Relaxed point defects in KBa3ZnTa3N8 (P21/c)

Each is one defect in a periodic cell, named by the atoms that it adds and removes. Nearby atoms may have rearranged, and its site needn't be the most stable one. Unless it was free, the lattice is the bulk crystal's, which may come from another functional.

Ta in place of one N atom (Ba24K8N63Ta25Zn8, charge +4), loosely relaxed in r2SCAN:
128
Lattice="11.8592 0 0.001 0 11.9212 0 -0.2414 0 16.3683" pbc="T T T"
N 2.63 8.331 0.096
N 9.144 3.787 0.245
N 5.581 8.556 0.449
N 11.518 8.709 0.506
Ba 4.355 10.91 0.596
Ba 10.237 11.034 0.629
Ba 4.497 6.081 1.008
Ba 10.388 6.239 0.985
Zn 1.641 3.85 1.099
Ta 7.316 8.769 1.087
Zn 7.477 3.472 1.243
N 7.508 10.77 1.203
N 1.547 11.03 1.167
Ta 1.331 9.014 1.261
N 1.149 5.655 1.824
N 7.441 1.652 2.246
N 1.679 2.171 2.168
N 6.582 4.834 2.34
Ba 4.614 2.806 2.405
Ba 10.623 3.047 2.469
Ta 1.294 0.375 2.588
N 7.497 7.855 2.84
Ta 7.241 11.797 2.819
N 11.203 0.432 2.908
N 1.443 8.467 3.333
K 4.504 8.698 3.328
N 5.325 11.503 3.315
Ta 1.662 6.391 3.447
K 10.123 8.678 3.421
Ta 7.517 6.014 3.462
N 9.406 5.432 3.742
N 3.502 5.834 3.752
N 8.537 11.201 4.245
Ta 1.313 10.127 4.437
Ta 4.002 0.031 4.61
K 7.561 2.982 4.648
Ta 10.328 11.892 4.562
K 1.658 3.07 4.796
N 0.561 5.701 4.932
N 4.206 1.807 5.239
N 6.54 6.077 5.164
Ta 10.494 5.835 5.349
Ta 4.586 6.053 5.411
N 11.53 10.514 5.427
N 2.873 10.563 5.47
N 10.058 1.572 5.554
Ba 7.252 8.747 5.615
N 10.257 7.583 6.029
N 4.21 7.75 6.126
Ba 1.356 7.882 6.547
Ba 7.536 0.312 6.862
N 10.127 4.682 6.897
N 4.242 4.755 6.851
Zn 10.413 9.419 6.865
Ta 4.444 2.768 7.003
Zn 4.099 9.619 6.96
Ta 10.347 2.711 7.168
Ba 1.306 0.038 7.481
Ba 7.385 4.911 7.544
N 6.158 2.476 7.731
Ba 1.529 4.678 7.687
N 0.215 2.484 7.835
N 8.746 9.8 7.846
N 5.806 9.805 7.963
N 3.194 2.17 8.302
N 11.675 9.404 8.441
N 9.146 2.052 8.497
N 2.829 9.625 8.594
Ba 10.164 6.945 8.818
Ba 4.373 7.19 8.83
Ta 7.323 9.275 8.996
N 7.34 7.285 9.295
Zn 7.44 2.453 9.415
N 1.478 7.012 9.438
Zn 1.544 2.325 9.471
Ba 4.571 11.824 9.453
Ta 1.295 9.011 9.552
Ba 10.164 11.536 9.563
N 0.725 0.751 10.238
N 7.44 4.37 10.253
N 1.554 4.089 10.388
Ba 4.628 3.339 10.561
N 6.525 1.321 10.725
N 7.517 10.28 10.667
Ba 10.499 3.022 10.838
Ta 7.112 6.12 10.894
Ta 1.17 5.829 11.004
N 11.084 5.832 11.26
N 5.195 6.185 11.297
N 1.106 9.785 11.361
Ta 7.413 0.003 11.724
Ta 1.446 11.688 11.675
K 3.81 8.878 11.788
K 9.959 8.958 11.797
N 3.357 0.172 11.91
N 9.265 0.594 12.063
N 8.194 6.624 12.476
N 2.248 6.219 12.607
K 1.763 2.945 12.844
K 7.297 3.1 12.801
Ta 4.149 5.804 12.936
Ta 9.995 5.918 12.899
N 0.447 0.166 13.32
N 4.414 3.913 13.301
N 6.367 11.636 13.357
Ta 10.363 0.08 13.629
N 9.782 4.102 13.556
Ta 4.406 11.767 13.558
Ba 6.831 8.943 13.846
Ba 0.921 9.253 14.084
N 10.818 7.03 14.191
N 3.951 10.08 14.241
N 10.02 10.254 14.254
N 4.782 6.808 14.399
N 4.106 1.107 15.035
Ta 4.35 3.086 15.122
Ba 7.233 5.597 15.117
N 10.071 1.221 15.187
Ba 1.25 5.913 15.194
Zn 9.937 8.483 15.19
Ta 10.144 3.211 15.293
Zn 4.01 8.377 15.276
Ba 7.236 0.991 15.726
Ba 1.322 1.312 15.683
N 5.969 3.328 16.028
N -0.052 3.647 16.055
N 8.256 8.052 16.131
N 2.986 3.78 16.258

Ta in place of one N atom (Ba24K8N63Ta25Zn8, charge +6), loosely relaxed in r2SCAN:
128
Lattice="11.8592 0 0.001 0 11.9212 0 -0.2414 0 16.3683" pbc="T T T"
N 2.81 8.331 0.039
N 11.689 8.811 0.141
N 3.842 3.868 0.169
N 9.855 3.778 0.327
N 5.745 8.907 0.305
Ba 4.236 11.021 0.724
Ba 10.434 11.151 0.71
Zn 2.1 3.598 1.117
Ta 1.394 8.969 1.128
Zn 7.726 3.388 1.174
Ta 7.403 8.91 1.186
N 0.687 5.146 1.344
Ba 4.67 6.526 1.309
N 1.586 10.961 1.309
N 7.935 10.745 1.603
Ba 10.267 7.031 1.713
N 6.864 4.996 1.809
N 1.657 2.013 2.121
N 7.64 1.813 2.249
Ba 4.928 2.948 2.72
Ta 1.3 0.258 2.819
N 1.183 7.936 2.845
Ba 10.725 3.041 2.859
N 7.443 7.843 2.862
Ta 7.308 0.091 2.95
Ta 1.424 6.045 3.081
N 5.347 11.863 3.094
N 11.232 0.167 3.164
Ta 7.419 5.968 3.378
N 3.259 5.614 3.498
K 3.829 9.11 3.579
N 9.208 5.431 3.904
K 9.691 9.3 3.889
N 2.376 11.739 4.389
N 0.399 5.554 4.622
N 8.269 11.689 4.623
Ta 4.3 0.147 4.754
Ta 10.189 0.214 4.856
K 7.618 2.893 4.948
K 1.835 3.02 4.871
N 6.201 5.766 4.894
Ta 4.282 5.971 5.23
N 4.621 1.972 5.319
N 10.324 2.07 5.315
Ta 10.448 5.912 5.357
Ba 6.742 8.868 5.644
Ba 0.979 8.833 5.686
N 4.008 7.698 5.907
N 10.324 7.676 5.993
N 4.887 10.867 6.075
N 10.922 10.95 6.134
N 3.843 4.791 6.703
Ba 1.385 0.246 7.022
N 10.184 4.847 6.959
Ta 4.414 2.911 7.057
Ta 10.372 2.866 7.108
Zn 4.015 9.377 7.061
Zn 10.046 9.405 7.091
Ba 7.137 0.287 7.2
Ba 7.418 5.115 7.497
Ba 1.326 4.97 7.614
N 8.238 9.69 7.831
N 0.202 2.603 7.855
N 6.038 3.002 7.98
N 2.33 9.695 8.034
N 3.198 2.081 8.281
N 9.065 2.143 8.281
N 5.355 9.083 8.605
Ba 4.17 6.773 8.809
N 11.268 9.204 8.752
Ba 10.26 6.788 8.883
Ta 7.139 8.97 9.217
Ba 10.249 11.672 9.22
Zn 1.505 2.374 9.355
Zn 7.462 2.54 9.351
Ta 1.165 9.025 9.392
Ba 4.166 11.502 9.373
N 7.568 7.043 9.462
N 1.391 7.041 9.573
N 6.579 0.912 10.164
N 1.665 4.14 10.346
N 0.595 0.955 10.375
N 7.816 4.228 10.418
Ba 4.508 3.003 10.504
Ba 10.438 2.958 10.775
Ta 7.322 5.919 11.026
N 7.352 9.863 10.974
Ta 1.24 5.808 11.075
N 1.411 9.956 11.149
N 5.37 5.867 11.251
K 10 8.88 11.479
Ta 7.354 11.72 11.48
N 11.196 5.698 11.644
K 3.985 8.835 11.665
Ta 1.367 11.823 11.701
N 9.228 0.35 11.854
N 3.221 0.571 11.982
K 7.026 2.796 12.569
N 2.483 6.252 12.552
N 8.359 6.526 12.7
K 1.727 3.007 12.861
Ta 4.34 5.751 12.881
N 6.228 11.724 13.111
Ta 10.011 5.622 13.16
N 0.272 0.02 13.388
Ta 10.16 11.796 13.501
Ta 4.321 11.901 13.486
N 9.52 3.773 13.566
N 4.416 3.887 13.551
Ba 7.051 8.948 13.611
Ba 1.053 9.205 13.922
N 9.832 10 13.993
N 3.75 10.238 14.156
N 4.881 6.936 14.271
N 10.868 6.213 14.877
N 9.476 1.002 15.028
N 4.234 1.204 15.099
Ta 8.918 2.842 15.116
Ta 4.792 3.059 15.241
Ba 2.119 5.961 15.197
Zn 10.012 8.457 15.221
Zn 4.195 8.58 15.182
N 6.915 2.995 15.44
Ba 7.173 5.942 15.409
Ba 1.393 1.084 15.647
Ba 6.977 0.188 15.71
Ta 11.165 4.767 16.161
N 8.406 8.192 16.294

Ta in place of one N atom (Ba24K8N63Ta25Zn8, charge -2), loosely relaxed in r2SCAN:
128
Lattice="11.8592 0 0.001 0 11.9212 0 -0.2414 0 16.3683" pbc="T T T"
N 3.084 3.542 0.068
N 11.828 4.005 0.268
N 5.571 8.543 0.421
Ba 4.175 10.842 0.574
N 11.476 8.056 0.716
Ba 10.403 10.772 0.677
Ba 4.233 6.123 1.056
Ta 7.292 8.858 1.084
Zn 7.317 3.498 1.159
Ta 0.19 6.05 1.197
Ba 9.353 6.063 1.245
Ta 1.469 8.596 1.247
N 7.53 10.836 1.224
N 1.363 10.714 1.333
Zn 1.645 3.84 1.531
N 7.432 1.774 2.183
N 1.644 1.763 2.269
N 6.608 4.948 2.263
Ba 4.54 2.845 2.535
Ba 10.468 2.881 2.56
Ta 7.117 0.023 2.786
N 7.556 7.927 2.833
Ta 1.217 0.015 2.868
N 11.123 0.057 3.122
N 2.005 8.153 3.12
N 5.169 11.83 3.062
Ta 1.628 6.251 3.391
K 10.202 8.902 3.425
K 4.503 8.878 3.499
Ta 7.356 6.099 3.574
N 3.487 5.475 3.752
N 9.101 5.37 4.008
N 8.179 11.502 4.414
N 2.304 11.486 4.501
Ta 10.043 0.183 4.743
K 7.435 2.973 4.675
Ta 4.19 0.075 4.765
K 1.687 3.019 4.758
N 0.623 6.169 5.108
N 10.038 2.066 5.235
N 6.349 6.207 5.242
N 4.307 1.956 5.276
Ta 10.506 6.044 5.28
Ta 4.404 6.02 5.409
Ba 1.267 8.835 5.66
Ba 7.127 8.905 5.698
N 10.032 7.753 5.933
N 3.897 7.709 6.086
N 5.032 10.923 6.09
N 10.822 11.11 6.137
N 4.173 4.784 6.927
N 10.307 4.882 6.877
Ba 7.347 0.266 7.039
Ta 10.455 2.888 6.989
Zn 10.136 9.493 6.972
Ba 1.329 0.166 7.081
Ta 4.509 2.835 7.053
Zn 4.202 9.428 7.078
Ba 1.442 5.042 7.459
Ba 7.485 5.019 7.463
N 0.379 2.622 7.559
N 6.296 2.675 7.657
N 8.425 9.682 8.043
N 2.551 9.789 8.168
N 3.389 2.095 8.416
N 9.318 2.194 8.36
N 11.423 9.358 8.565
Ba 10.206 6.995 8.73
N 5.504 9.181 8.686
Ba 4.219 6.875 8.844
Zn 1.618 2.439 9.252
Zn 7.57 2.432 9.278
Ta 1.244 9.068 9.342
Ba 4.402 11.613 9.294
Ba 10.209 11.643 9.348
N 1.418 7.076 9.352
Ta 7.246 8.994 9.375
N 7.52 7.021 9.491
N 0.716 0.946 10.245
N 6.802 0.869 10.223
N 1.553 4.178 10.301
N 7.615 4.079 10.383
Ba 10.627 3.088 10.641
Ba 4.737 2.952 10.734
Ta 1.139 5.916 10.9
Ta 7.175 5.793 10.99
N 11.023 5.888 11.117
N 7.527 9.891 11.147
N 5.214 5.722 11.166
N 1.311 9.884 11.158
K 3.982 8.923 11.609
Ta 1.493 11.772 11.586
Ta 7.509 11.777 11.654
N 3.403 0.327 11.833
K 10.179 9.005 11.752
N 9.347 0.455 12.099
N 2.315 6.554 12.359
K 1.535 2.83 12.738
N 8.157 6.169 12.67
Ta 4.084 5.826 12.769
K 7.833 2.936 12.925
Ta 10.117 5.851 12.853
N 6.387 0.045 13.258
N 0.552 0.094 13.293
N 3.942 4.005 13.454
Ta 4.428 11.84 13.497
N 10.486 4.076 13.616
Ta 10.492 0.036 13.691
Ba 6.936 9.034 13.815
N 10.933 7.171 13.903
Ba 1.082 9.119 13.927
N 4.915 6.981 14.009
N 4.146 10.088 14.087
N 10.215 10.216 14.36
Ba 1.186 5.465 14.821
N 3.962 1.032 15.031
Ba 6.931 5.646 15.068
Zn 4.115 8.358 15.148
Ta 4.155 3.011 15.178
N 10.275 1.225 15.262
Zn 10.074 8.237 15.292
Ta 10.288 3.241 15.42
Ba 7.333 1.049 15.755
Ba 1.269 1.232 15.963
N 5.819 3.328 15.965
N 8.253 8.201 16.106
N 2.463 8.325 16.204
N 8.66 3.644 16.293

Ta in place of one N atom (Ba24K8N63Ta25Zn8, charge -4, atomic moments summing to 1.1 μB), loosely relaxed in r2SCAN:
128
Lattice="11.8592 0 0.001 0 11.9212 0 -0.2414 0 16.3683" pbc="T T T"
N 2.64 8.368 0.104
N 5.61 8.538 0.495
N 11.506 8.549 0.601
Ba 10.227 10.946 0.578
Ba 4.267 10.936 0.812
N 1.197 11.033 0.753
Ba 4.422 6.03 1.019
Ba 10.389 6.216 1.115
Ta 7.334 8.884 1.143
Zn 7.416 3.617 1.17
Zn 1.587 3.71 1.184
N 7.458 10.872 1.195
Ta 1.335 9.086 1.317
N 1.136 5.535 1.816
N 7.606 1.886 2.125
N 1.732 1.959 2.145
N 6.771 5.206 2.098
Ba 10.471 2.913 2.376
Ta 1.073 0.14 2.498
Ba 4.407 2.696 2.604
Ta 7.265 0.138 2.766
N 10.975 0.344 2.793
N 7.596 8.096 2.963
N 5.356 0.127 3.122
N 1.633 8.307 3.296
K 4.652 8.586 3.299
Ta 1.714 6.308 3.424
Ta 7.587 6.217 3.458
K 10.219 9.086 3.567
N 9.431 5.551 3.709
N 3.572 5.707 3.714
Ta 1.961 10.175 4.166
N 8.382 11.623 4.324
K 7.499 3.053 4.644
Ta 10.242 0.289 4.683
K 1.421 2.784 4.777
Ta 4.294 11.882 4.786
N 0.553 5.743 4.92
N 10.12 2.169 5.113
N 6.568 6.017 5.141
N 4.034 1.889 5.255
Ta 10.5 5.954 5.325
Ta 4.614 5.989 5.384
N 10.24 7.72 5.962
Ba 6.92 8.801 5.99
N 4.242 7.707 6.057
N 5.266 10.989 6.174
Ba 1.185 8.071 6.341
Zn 3.694 9.677 6.3
N 10.437 11.42 6.452
Ba 7.602 0.196 6.929
N 4.274 4.771 6.871
N 10.151 4.818 6.896
Zn 10.198 9.533 6.94
Ta 4.428 2.767 6.981
Ta 10.372 2.835 6.989
Ba 1.196 11.845 7.089
N 0.257 2.55 7.626
N 6.2 2.469 7.603
Ba 1.538 4.802 7.585
Ba 7.394 4.847 7.61
N 8.57 9.489 8.148
N 9.159 2.238 8.343
N 3.245 2.203 8.362
N 2.698 9.594 8.363
N 11.573 9.35 8.537
Ba 10.22 6.987 8.733
Ba 4.244 7.136 8.747
N 5.69 9.202 8.878
Ba 4.531 11.516 8.935
Zn 1.498 2.296 9.268
Zn 7.41 2.303 9.297
Ba 10.198 11.588 9.305
N 7.543 6.905 9.532
N 1.466 7.027 9.48
Ta 7.386 8.91 9.528
Ta 1.3 9.029 9.504
N 6.713 0.745 10.267
N 0.667 0.831 10.252
N 1.356 4.081 10.319
N 7.242 4.018 10.395
Ba 4.584 2.864 10.679
Ba 10.529 3.001 10.657
Ta 1.076 5.825 10.979
Ta 7.006 5.786 11.024
N 10.98 5.95 11.223
N 5.072 6.056 11.272
N 7.69 9.811 11.298
N 1.301 9.853 11.332
Ta 1.498 11.774 11.632
K 3.999 8.923 11.65
Ta 7.504 11.709 11.682
K 10.294 8.882 11.793
N 3.393 0.355 11.928
N 9.307 0.53 11.999
N 2.126 6.106 12.626
N 8.049 6.15 12.676
K 7.479 2.947 12.918
K 1.48 3.091 12.917
Ta 4.037 5.733 12.91
Ta 9.976 5.767 12.903
N 0.478 0.184 13.284
N 4.255 3.834 13.283
N 10.166 3.89 13.337
N 6.382 11.821 13.309
Ta 10.393 0.057 13.582
Ta 4.426 11.829 13.571
Ba 6.864 9.011 13.874
N 10.703 6.888 14.242
Ba 1.075 9.457 14.231
N 4.034 10.09 14.183
N 10.131 10.211 14.2
N 4.667 6.806 14.344
N 4.123 1.094 15.108
N 10.008 1.201 15.12
Ta 4.274 3.09 15.132
Ta 10.175 3.19 15.197
Zn 10.025 8.435 15.235
Ba 7.111 5.79 15.274
Ba 1.188 5.993 15.336
Zn 4.036 8.41 15.329
Ba 1.312 1.296 15.699
Ba 7.218 1.093 15.757
N 5.9 3.446 15.976
N -0.092 3.587 16.093
N 2.912 3.796 16.248
N 8.286 8.222 16.167
N 8.802 3.851 16.331

Ta in place of one N atom (Ba24K8N63Ta25Zn8, charge +3, atomic moments summing to 0.6 μB), loosely relaxed in r2SCAN:
128
Lattice="11.8592 0 0.001 0 11.9212 0 -0.2414 0 16.3683" pbc="T T T"
N 9.418 3.994 0.201
N 11.71 8.732 0.19
N 5.689 8.602 0.416
Ba 4.404 10.939 0.617
Ba 10.317 10.941 0.656
Ba 4.651 6.194 1.084
Ta 1.443 8.935 1.117
Zn 1.665 3.576 1.197
Zn 7.596 3.568 1.168
Ta 7.366 8.911 1.184
N 1.666 10.914 1.321
N 7.583 10.882 1.319
N 0.519 5.157 1.57
Ba 10.311 7.114 1.853
N 1.529 1.931 2.202
N 7.645 1.856 2.195
N 6.73 4.99 2.225
Ba 4.725 2.88 2.49
Ba 10.523 2.949 2.715
Ta 7.232 0.129 2.845
Ta 1.25 0.166 2.838
N 1.251 7.937 2.86
N 7.624 7.963 2.916
N 5.277 0.036 3.083
Ta 1.462 6.037 3.145
N 11.172 0.036 3.151
K 3.984 9.018 3.398
N 3.344 5.617 3.514
Ta 7.447 6.12 3.553
N 9.243 5.476 4
K 9.771 9.302 4
N 2.327 11.674 4.435
N 8.246 11.604 4.487
Ta 4.231 0.197 4.75
Ta 10.129 0.22 4.82
K 1.708 2.98 4.839
K 7.478 3.006 4.78
N 0.499 5.691 4.782
N 6.292 6.146 5.131
N 4.411 2.074 5.197
Ta 4.335 6.06 5.246
N 10.159 2.095 5.272
Ta 10.503 5.937 5.434
Ba 1.09 8.764 5.629
Ba 6.781 8.96 5.719
N 3.882 7.771 5.866
N 10.356 7.699 6.084
N 4.909 11.027 6.143
N 10.842 11.029 6.175
N 4.025 4.864 6.759
Ta 4.448 2.924 6.996
N 10.24 4.849 7.025
Zn 4.033 9.451 7.001
Ba 1.378 0.188 7.072
Ba 7.317 0.334 7.098
Ta 10.385 2.861 7.084
Zn 10.119 9.431 7.148
Ba 7.418 5.082 7.522
Ba 1.411 4.926 7.6
N 0.246 2.569 7.764
N 6.157 2.81 7.771
N 8.316 9.728 7.945
N 2.375 9.669 8.021
N 3.239 2.175 8.272
N 9.149 2.172 8.35
N 5.422 9.111 8.513
Ba 4.152 6.861 8.773
N 11.307 9.245 8.824
Ba 10.254 6.836 8.897
Zn 1.552 2.365 9.333
Zn 7.472 2.494 9.344
Ta 7.147 9 9.268
Ba 4.343 11.582 9.273
Ba 10.288 11.669 9.283
Ta 1.229 9 9.386
N 1.406 7.008 9.506
N 7.552 7.065 9.488
N 0.758 0.83 10.271
N 6.655 0.938 10.265
N 1.546 4.116 10.376
N 7.55 4.2 10.379
Ba 4.605 3.031 10.569
Ba 10.526 2.954 10.699
Ta 7.177 5.912 11.014
Ta 1.195 5.834 11.058
N 1.611 9.829 11.147
N 7.22 9.876 11.06
N 5.228 5.963 11.232
K 9.876 8.801 11.515
N 11.142 5.864 11.571
K 4.199 8.868 11.614
Ta 1.576 11.711 11.611
Ta 7.426 11.737 11.578
N 9.345 0.227 11.885
N 3.43 0.421 11.91
N 2.341 6.322 12.587
N 8.236 6.363 12.688
K 1.681 2.861 12.822
K 7.123 2.917 12.829
Ta 4.204 5.749 12.884
Ta 9.967 5.58 13.083
N 9.685 3.646 13.232
N 0.514 11.762 13.281
N 6.427 11.875 13.279
N 4.251 3.862 13.368
Ta 10.415 11.66 13.476
Ta 4.473 11.853 13.519
Ba 1.143 9.101 13.847
Ba 7.023 9.084 13.858
N 10.065 9.879 13.998
N 4.086 10.115 14.137
N 4.849 6.775 14.339
N 10.58 6.293 14.841
Ta 10.137 2.851 14.903
N 10.126 0.895 15.071
N 4.159 1.112 15.076
Ta 4.354 3.084 15.185
Ba 1.768 5.903 15.19
Zn 10.073 8.297 15.206
Zn 4.185 8.421 15.199
Ba 7.282 5.802 15.313
Ba 1.37 0.994 15.71
Ba 7.242 0.981 15.741
N 6.043 3.384 15.977
N 2.948 3.727 16.35
Ta 10.815 4.912 16.275
N 2.542 8.254 16.334
N 8.427 8.288 16.316

Ta in place of one N atom (Ba24K8N63Ta25Zn8, charge +1, atomic moments summing to 0.7 μB), loosely relaxed in r2SCAN:
128
Lattice="11.8592 0 0.001 0 11.9212 0 -0.2414 0 16.3683" pbc="T T T"
N 9.403 3.897 0.214
N 11.684 8.74 0.202
N 5.639 8.636 0.457
Ba 4.386 10.98 0.601
Ba 10.306 10.936 0.662
Ba 4.674 6.165 1.043
Zn 1.516 3.536 1.094
Ta 1.433 8.922 1.108
Zn 7.595 3.591 1.192
Ta 7.34 8.917 1.189
N 1.674 10.899 1.32
N 7.583 10.884 1.324
N 0.52 5.182 1.636
Ba 10.3 7.053 1.802
N 1.615 1.915 2.242
N 7.604 1.858 2.213
N 6.715 4.989 2.281
Ba 4.645 2.887 2.469
Ba 10.532 2.945 2.647
Ta 7.217 0.127 2.845
Ta 1.278 0.152 2.842
N 1.298 7.942 2.862
N 7.589 7.98 2.933
N 5.262 0.006 3.099
N 11.192 0.052 3.154
Ta 1.482 6.038 3.16
K 4.022 8.98 3.341
N 3.387 5.618 3.526
Ta 7.446 6.139 3.579
N 9.247 5.5 4.025
K 9.775 9.288 3.987
N 2.33 11.615 4.457
N 8.256 11.609 4.479
K 7.483 3.027 4.738
Ta 4.222 0.182 4.761
Ta 10.138 0.228 4.812
K 1.685 2.988 4.825
N 0.525 5.726 4.822
N 4.374 2.067 5.195
N 6.309 6.165 5.17
N 10.156 2.102 5.281
Ta 4.348 6.066 5.252
Ta 10.519 5.953 5.446
Ba 1.104 8.771 5.586
Ba 6.778 8.977 5.714
N 3.889 7.782 5.866
N 10.364 7.709 6.11
N 4.924 11.041 6.171
N 10.842 11.037 6.175
N 4.031 4.86 6.765
Ta 4.449 2.916 6.989
N 10.253 4.852 7.034
Zn 4.031 9.458 7.001
Ba 1.375 0.184 7.076
Ba 7.348 0.352 7.074
Ta 10.397 2.864 7.091
Zn 10.126 9.438 7.159
Ba 7.434 5.073 7.517
Ba 1.424 4.928 7.596
N 6.17 2.795 7.743
N 0.266 2.575 7.754
N 8.306 9.755 7.931
N 2.36 9.669 8
N 3.251 2.165 8.273
N 9.163 2.176 8.362
N 5.416 9.115 8.526
Ba 4.162 6.863 8.773
Ba 10.276 6.822 8.922
N 11.292 9.252 8.856
Zn 1.554 2.366 9.338
Zn 7.471 2.495 9.342
Ta 7.154 9.01 9.259
Ba 4.365 11.602 9.263
Ba 10.28 11.675 9.307
Ta 1.229 8.998 9.378
N 1.406 7.007 9.495
N 7.565 7.076 9.46
N 0.755 0.826 10.266
N 6.663 0.941 10.267
N 1.655 4.115 10.376
N 7.554 4.209 10.355
Ba 4.588 3.066 10.573
Ba 10.494 2.953 10.772
Ta 7.194 5.926 10.999
N 7.238 9.88 11.049
Ta 1.239 5.825 11.055
N 1.648 9.823 11.127
N 5.241 5.976 11.225
K 9.854 8.769 11.548
N 11.201 5.787 11.565
K 4.218 8.882 11.612
Ta 1.589 11.702 11.601
Ta 7.431 11.74 11.588
N 9.343 0.239 11.898
N 3.438 0.43 11.89
N 2.371 6.376 12.578
N 8.273 6.404 12.626
K 1.684 2.851 12.828
K 7.077 2.916 12.818
Ta 4.231 5.794 12.891
Ta 9.992 5.558 13.092
N 9.568 3.679 13.243
N 0.533 11.725 13.262
N 6.417 11.868 13.276
N 4.244 3.909 13.383
Ta 10.43 11.648 13.489
Ta 4.464 11.852 13.514
Ba 7.005 9.047 13.868
Ba 1.133 9.078 13.851
N 10.071 9.869 14.001
N 4.077 10.113 14.129
N 4.928 6.832 14.314
N 10.552 6.312 14.841
Ta 10.025 2.829 14.939
N 10.204 0.848 15.093
N 4.145 1.118 15.052
Ta 4.328 3.09 15.191
Ba 1.715 5.849 15.164
Zn 10.052 8.275 15.208
Zn 4.165 8.425 15.21
Ba 7.374 5.735 15.285
Ba 1.28 1.038 15.712
Ba 7.235 1.03 15.735
N 5.988 3.412 16.033
N 2.92 3.716 16.343
Ta 10.841 4.884 16.273
N 2.507 8.221 16.299
N 8.375 8.285 16.297

Ta in place of one N atom (Ba24K8N63Ta25Zn8, charge +5, atomic moments summing to 0.6 μB), loosely relaxed in r2SCAN:
128
Lattice="11.8592 0 0.001 0 11.9212 0 -0.2414 0 16.3683" pbc="T T T"
N 2.819 8.337 0.045
N 11.701 8.804 0.131
N 3.846 3.86 0.164
N 9.785 3.844 0.346
N 5.749 8.895 0.311
Ba 4.231 11.014 0.709
Ba 10.443 11.14 0.706
Zn 1.998 3.626 1.061
Ta 1.4 8.966 1.134
Zn 7.718 3.386 1.158
Ta 7.409 8.906 1.187
Ba 4.655 6.493 1.302
N 1.584 10.957 1.312
N 0.672 5.175 1.417
N 7.936 10.747 1.594
Ba 10.315 7.002 1.705
N 6.856 4.99 1.833
N 1.682 2.001 2.124
N 7.61 1.806 2.232
Ba 4.869 2.956 2.686
Ta 1.303 0.258 2.821
Ta 7.294 0.086 2.939
Ba 10.739 3.059 2.852
N 1.205 7.941 2.852
N 7.449 7.851 2.87
Ta 1.444 6.036 3.096
N 5.335 11.831 3.094
N 11.229 0.182 3.159
Ta 7.43 5.976 3.383
N 3.306 5.63 3.526
K 3.851 9.087 3.563
N 9.222 5.436 3.907
K 9.702 9.293 3.879
N 2.373 11.729 4.401
N 0.413 5.553 4.65
N 8.267 11.69 4.609
Ta 4.295 0.142 4.754
Ta 10.182 0.223 4.847
K 7.6 2.902 4.908
K 1.843 3.026 4.857
N 6.232 5.792 4.918
Ta 4.305 5.979 5.244
N 4.613 1.973 5.306
N 10.301 2.081 5.31
Ta 10.458 5.913 5.363
Ba 6.746 8.867 5.64
Ba 0.992 8.829 5.666
N 4.023 7.708 5.925
N 10.337 7.681 5.997
N 4.891 10.877 6.088
N 10.916 10.961 6.13
N 3.861 4.79 6.716
Ba 1.382 0.241 7.021
Ta 4.417 2.904 7.05
N 10.186 4.85 6.969
Ta 10.374 2.868 7.107
Zn 4.021 9.383 7.067
Zn 10.052 9.408 7.087
Ba 7.147 0.292 7.185
Ba 7.418 5.104 7.494
Ba 1.336 4.973 7.608
N 0.214 2.605 7.837
N 8.239 9.689 7.83
N 6.046 2.975 7.965
N 2.329 9.692 8.037
N 3.2 2.077 8.277
N 9.075 2.144 8.29
N 5.352 9.101 8.627
Ba 4.171 6.785 8.812
N 11.263 9.208 8.76
Ba 10.253 6.79 8.887
Ta 7.141 8.975 9.221
Ba 10.243 11.667 9.226
Zn 1.504 2.376 9.35
Zn 7.46 2.532 9.35
Ta 1.163 9.024 9.394
Ba 4.174 11.51 9.376
N 7.549 7.042 9.451
N 1.383 7.04 9.58
N 6.588 0.9 10.163
N 1.684 4.136 10.347
N 0.598 0.951 10.367
N 7.791 4.228 10.407
Ba 4.499 3.016 10.499
Ba 10.423 2.947 10.783
Ta 7.307 5.92 11.021
N 7.377 9.856 10.981
Ta 1.238 5.8 11.08
N 1.411 9.954 11.151
N 5.355 5.868 11.254
K 10.011 8.867 11.503
Ta 7.364 11.714 11.484
N 11.194 5.668 11.639
K 3.981 8.83 11.67
Ta 1.372 11.824 11.698
N 9.236 0.347 11.856
N 3.229 0.566 11.978
K 6.987 2.794 12.569
N 2.47 6.255 12.562
N 8.357 6.543 12.677
K 1.724 3.006 12.881
Ta 4.33 5.754 12.892
Ta 9.989 5.598 13.148
N 6.236 11.726 13.112
N 0.281 0.031 13.381
N 9.424 3.759 13.482
N 4.409 3.888 13.546
Ta 10.173 11.802 13.505
Ta 4.328 11.899 13.489
Ba 7.046 8.949 13.628
Ba 1.07 9.231 13.948
N 9.847 10.007 14.003
N 3.777 10.227 14.15
N 4.897 6.936 14.269
N 10.832 6.18 14.868
N 9.497 1.012 15.029
N 4.245 1.198 15.1
Ta 8.948 2.859 15.096
Ta 4.796 3.062 15.24
Ba 2.074 5.953 15.214
Zn 10.016 8.45 15.222
Zn 4.2 8.567 15.189
N 6.924 2.996 15.435
Ba 7.194 5.934 15.424
Ba 6.991 0.211 15.713
Ba 1.391 1.129 15.673
Ta 11.14 4.731 16.157
N 8.409 8.194 16.291
